Relaxed surfaces of Sc2CuZn (Fm-3m)

Miller indices refer to the conventional cell with roughly a = 6.5 Å. A slab's termination, or an adsorbate's site, needn't be the most stable one. Unless it was free, the lattice is the bulk crystal's, which may come from another functional.

A (110) slab (7 Cu, 14 Sc and 7 Zn atoms), relaxed in r2SCAN+rVV10:
28
Lattice="4.6293 0 0 0 6.5468 0 0 0 28.788" pbc="T T F"
Sc 2.315 1.626 7.395
Sc 2.315 4.921 7.395
Zn 0 3.273 7.509
Cu 0 0 7.737
Cu 2.315 3.273 9.589
Zn 2.315 0 9.656
Sc 0 1.649 9.797
Sc 0 4.898 9.797
Cu 0 0 12.124
Sc 2.315 1.633 12.055
Zn 0 3.273 12.132
Sc 2.315 4.914 12.055
Zn 2.315 0 14.394
Sc 0 1.63 14.394
Cu 2.315 3.273 14.394
Sc 0 4.916 14.394
Cu 0 0 16.664
Sc 2.315 1.633 16.733
Zn 0 3.273 16.656
Sc 2.315 4.914 16.733
Sc 0 1.649 18.991
Sc 0 4.898 18.991
Zn 2.315 0 19.132
Cu 2.315 3.273 19.199
Cu 0 0 21.051
Zn 0 3.273 21.279
Sc 2.315 1.626 21.393
Sc 2.315 4.921 21.393

A (111) slab (8 Cu, 16 Sc and 8 Zn atoms), relaxed in r2SCAN+rVV10:
32
Lattice="4.6293 0 0 0 8.0182 0 0 0 30.0193" pbc="T T F"
Cu 0 7.938 7.945
Sc 2.315 6.427 8.309
Sc 0 2.622 8.459
Zn 2.315 1.096 8.94
Zn 0 5.342 9.375
Sc 2.315 3.811 10.261
Sc 0 7.99 10.36
Cu 2.315 6.459 10.997
Cu 0 2.693 11.412
Sc 2.315 1.229 12.104
Sc 0 5.329 12.195
Zn 2.315 3.866 12.997
Zn 0 0.05 13.263
Sc 2.315 6.61 13.991
Sc 0 2.683 14.116
Cu 2.315 1.2 14.843
Cu 0 5.482 15.176
Sc 2.315 3.999 15.903
Sc 0 0.072 16.028
Zn 2.315 6.632 16.756
Zn 0 2.816 17.022
Sc 2.315 1.352 17.824
Sc 0 5.453 17.915
Cu 2.315 3.989 18.607
Cu 0 0.223 19.022
Sc 2.315 6.71 19.66
Sc 0 2.871 19.758
Zn 2.315 1.34 20.644
Zn 0 5.585 21.079
Sc 2.315 4.06 21.56
Sc 0 0.255 21.71
Cu 2.315 6.762 22.075

A (331) slab (14 Cu, 28 Sc and 14 Zn atoms), relaxed in r2SCAN+rVV10:
56
Lattice="9.2586 0 0 2.3147 10.0894 0 0 0 25.4136" pbc="T T F"
Sc 9.054 8.539 7.897
Sc 4.664 8.557 7.934
Cu 11.487 9.822 7.911
Zn 2.221 7.134 8.145
Zn 6.84 6.811 8.381
Sc 4.461 5.315 8.457
Sc 9.255 5.36 8.583
Sc 9.078 2.175 9.187
Cu 6.839 3.957 9.191
Sc 4.681 2.082 9.278
Cu 2.268 3.635 9.257
Zn 2.185 0.764 9.48
Zn 6.973 0.444 9.728
Sc 6.824 9.1 10.114
Sc 2.383 9.045 10.217
Cu 4.662 7.22 10.386
Cu 9.19 7.557 10.388
Sc 2.246 5.858 10.777
Zn 4.581 4.335 11.016
Sc 6.98 5.842 10.951
Zn 9.295 4.127 11.142
Sc 2.362 2.589 11.616
Sc 6.88 2.66 11.593
Cu 9.214 1.234 11.752
Cu 4.667 0.967 12.064
Sc 4.616 9.565 12.349
Sc 9.283 9.568 12.368
Zn 6.951 8.083 12.652
Zn 2.308 7.847 12.762
Sc 9.234 6.363 13.045
Sc 4.643 6.365 13.065
Cu 2.277 4.874 13.349
Cu 6.989 4.607 13.661
Sc 9.323 3.182 13.821
Sc 4.582 3.252 13.798
Zn 6.907 1.714 14.272
Zn 2.363 1.506 14.397
Sc 11.537 10.088 14.462
Sc 7.012 10.072 14.637
Cu 9.327 8.374 15.026
Cu 4.596 8.711 15.027
Sc 6.876 6.886 15.197
Sc 2.435 6.831 15.299
Zn 9.229 5.397 15.686
Zn 4.759 5.077 15.934
Sc 2.263 3.759 16.135
Cu 9.363 1.884 16.223
Cu 4.676 2.207 16.156
Sc 7.125 3.666 16.227
Sc 6.948 0.481 16.831
Sc 2.483 0.526 16.957
Zn 2.419 9.12 17.033
Zn 7.038 8.797 17.269
Cu 7.03 6.109 17.503
Sc 4.595 7.373 17.48
Sc 9.464 7.391 17.517

A (100) slab (5 Cu, 10 Sc and 5 Zn atoms), relaxed in r2SCAN+rVV10 with the first 8 atoms held:
20
Lattice="4.6293 0 0 0 4.6293 0 0 0 29.6304" pbc="T T F"
Sc 2.315 0 12.36
Sc 0 2.315 12.36
Cu 0 0 13.997
Zn 2.315 2.315 13.997
Sc 2.315 0 15.634
Sc 0 2.315 15.634
Zn 0 0 17.27
Cu 2.315 2.315 17.27
Zn 2.315 2.315 7.376
Cu 0 0 7.657
Sc 2.315 0 9.062
Sc 0 2.315 9.062
Zn 0 0 10.734
Cu 2.315 2.315 10.766
Sc 2.315 0 18.91
Sc 0 2.315 18.91
Cu 0 0 20.647
Zn 2.315 2.315 20.582
Sc 2.315 0 22.101
Sc 0 2.315 22.101
